Relaxed surfaces of LaAg2Bi2 (P4/nmm)

Miller indices refer to the conventional cell with roughly a = 4.8 Å, c = 11.6 Å. A slab's termination, or an adsorbate's site, needn't be the most stable one. Unless it was free, the lattice is the bulk crystal's, which may come from another functional.

A (103) slab (32 Ag, 32 Bi and 16 La atoms), relaxed in r2SCAN with the first 28 atoms held:
80
Lattice="9.7534 0 0 0 18.7077 0 0 0 27.7973" pbc="T T F"
Bi 3.658 9.211 12.103
Bi 8.534 9.211 12.103
Ag 1.219 18.537 12.068
Ag 6.096 18.537 12.068
Ag 3.658 6.313 12.379
Ag 8.534 6.313 12.379
Bi 1.219 15.667 12.379
Bi 6.096 15.667 12.379
Ag 1.219 4.406 13.899
Ag 6.096 4.406 13.899
Bi 3.658 13.76 13.899
Bi 8.534 13.76 13.899
Bi 1.219 1.508 14.175
Bi 6.096 1.508 14.175
Ag 3.658 10.89 14.21
Ag 8.534 10.89 14.21
La 3.658 17.465 14.635
La 8.534 17.465 14.635
La 1.219 8.148 14.682
La 6.096 8.148 14.682
Bi 3.658 5.397 15.142
Bi 8.534 5.397 15.142
Ag 1.219 14.723 15.107
Ag 6.096 14.723 15.107
Ag 3.658 2.499 15.418
Ag 8.534 2.499 15.418
Bi 1.219 11.853 15.418
Bi 6.096 11.853 15.418
Bi 3.606 3.975 6.904
Ag 8.564 17.35 7.73
Bi 1.239 8.751 8.142
Ag 3.63 1.531 8.509
Bi 6.075 8.946 8.476
Ag 1.249 11.781 8.506
Bi 8.435 13.121 8.692
Bi 3.753 13.227 8.724
Ag 5.618 3.45 8.764
Ag 1.659 3.462 8.85
La 3.675 6.513 9.04
La 1.069 15.587 9.048
Ag 3.539 10.232 9.119
Ag 8.665 10.234 9.097
La 6.217 15.768 9.085
Bi 0.775 0.694 9.164
Bi 6.495 0.669 9.162
La 8.5 6.88 9.221
Bi 3.668 18.01 10.405
La 6.095 11.425 10.818
Bi 6.176 4.962 11.045
Ag 1.259 8.059 10.997
Bi 8.544 17.471 11.012
Bi 1.157 5.067 11.072
Ag 6.053 7.878 11.189
Ag 8.533 14.301 11.166
Ag 3.637 14.504 11.154
La 8.561 2.454 11.643
La 1.236 11.686 11.643
La 3.655 2.535 11.739
Ag 6.109 0.515 17.08
Ag 1.24 0.567 17.087
Bi 8.756 9.777 17.101
Bi 3.595 9.949 17.094
La 6.137 4.034 17.282
La 1.165 4.201 17.271
La 3.656 13.543 17.324
La 8.611 13.76 17.349
Bi 1.274 16.22 17.449
Ag 8.127 6.925 17.469
Ag 3.859 6.97 17.511
Bi 6.077 16.185 17.469
Ag 8.553 17.738 17.709
Ag 3.673 17.841 17.744
Ag 6.087 8.758 17.866
Bi 3.65 1.943 18.248
Bi 8.559 1.874 18.231
Ag 6.288 11.601 18.263
Bi 1.104 7.6 18.458
Ag 1.19 11.857 18.477
Bi 6.017 6.477 19.576
Bi 8.864 5.307 19.713

A (101) slab (12 Ag, 12 Bi and 6 La atoms), relaxed in r2SCAN with the first 12 atoms held:
30
Lattice="4.8767 0 0 0 12.638 0 0 0 29.1138" pbc="T T F"
La 1.219 0.365 12.319
La 3.658 6.628 12.296
Bi 3.658 3.026 13.432
Ag 1.219 9.345 13.432
Ag 1.219 4.452 14.028
Bi 3.658 10.812 14.046
Ag 3.658 0.659 15.085
Bi 1.219 6.937 15.068
Bi 1.219 2.085 15.682
Ag 3.658 8.404 15.682
La 3.658 4.746 16.795
La 1.219 11.121 16.818
Bi 3.658 4.487 7.951
La 1.219 2.305 8.415
Ag 1.219 5.855 8.756
Bi 3.658 0.062 9.566
Ag 1.219 11.049 9.853
Ag 3.658 2.779 10.489
Bi 1.219 8.286 10.583
Ag 3.658 10.021 11.142
Bi 1.219 4.193 11.155
Bi 3.658 0.918 17.958
Ag 1.219 7.728 17.971
Bi 3.658 9.463 18.531
Ag 1.219 2.332 18.624
Ag 3.658 6.7 19.261
Bi 1.219 5.048 19.548
Ag 3.658 11.894 20.358
La 3.658 2.805 20.698
Bi 1.219 0.624 21.162

A (112) slab (24 Ag, 24 Bi and 12 La atoms), relaxed in r2SCAN with the first 10 atoms held:
60
Lattice="6.8967 0 0 0 13.5463 0 0 0 33.4787" pbc="T T F"
Ag 0 1.958 16.042
Bi 0 8.77 16.065
La 3.448 3.111 16.724
Ag 1.724 6.524 16.739
Ag 5.173 6.524 16.739
Bi 1.724 13.297 16.739
Bi 5.173 13.297 16.739
La 3.448 9.936 16.755
Bi 0 4.277 17.414
Ag 0 11.089 17.437
Bi 2.596 7.004 7.5
Ag 5.1 5.948 8.302
La 0.111 8.77 8.722
Bi 3.707 9.479 9.001
Ag 0.766 5.558 9.118
Ag 2.006 11.589 9.383
Bi 2.124 3.237 10.083
Bi 6.405 12.217 10.262
Bi 5.419 3.707 10.355
La 3.486 6.619 10.994
La 3.541 0.334 11.112
Ag 0.089 1.355 11.149
Ag 1.485 9.805 11.5
Ag 5.45 9.777 11.517
Bi 0.043 7.198 11.577
Ag 3.383 3.707 12.565
Bi 3.441 10.47 13.446
Bi 5.215 1.653 13.631
Bi 1.676 1.595 13.665
La 6.893 4.658 13.691
Ag 1.767 8.038 13.875
Ag 5.14 8.046 13.859
La 6.87 11.784 13.911
Ag 3.469 13.021 14.422
Bi 3.462 5.73 14.483
Bi 3.435 7.318 18.995
Ag 3.428 0.026 19.056
La 0.027 1.263 19.568
Ag 1.757 5.001 19.619
Ag 5.13 5.01 19.604
La 0.003 8.389 19.788
Bi 1.682 11.395 19.848
Bi 5.221 11.452 19.813
Bi 3.456 2.578 20.032
Ag 3.513 9.34 20.914
Bi 6.854 5.85 21.902
Ag 5.412 3.243 21.978
Ag 1.447 3.27 21.962
Ag 6.808 11.692 22.33
La 3.356 12.713 22.366
La 3.411 6.428 22.484
Bi 1.478 9.341 23.124
Bi 0.492 0.83 23.217
Bi 4.773 9.81 23.396
Ag 4.891 1.458 24.096
Ag 6.131 7.489 24.361
Bi 3.19 3.568 24.478
La 6.785 4.277 24.757
Ag 1.797 7.1 25.176
Bi 4.301 6.044 25.979
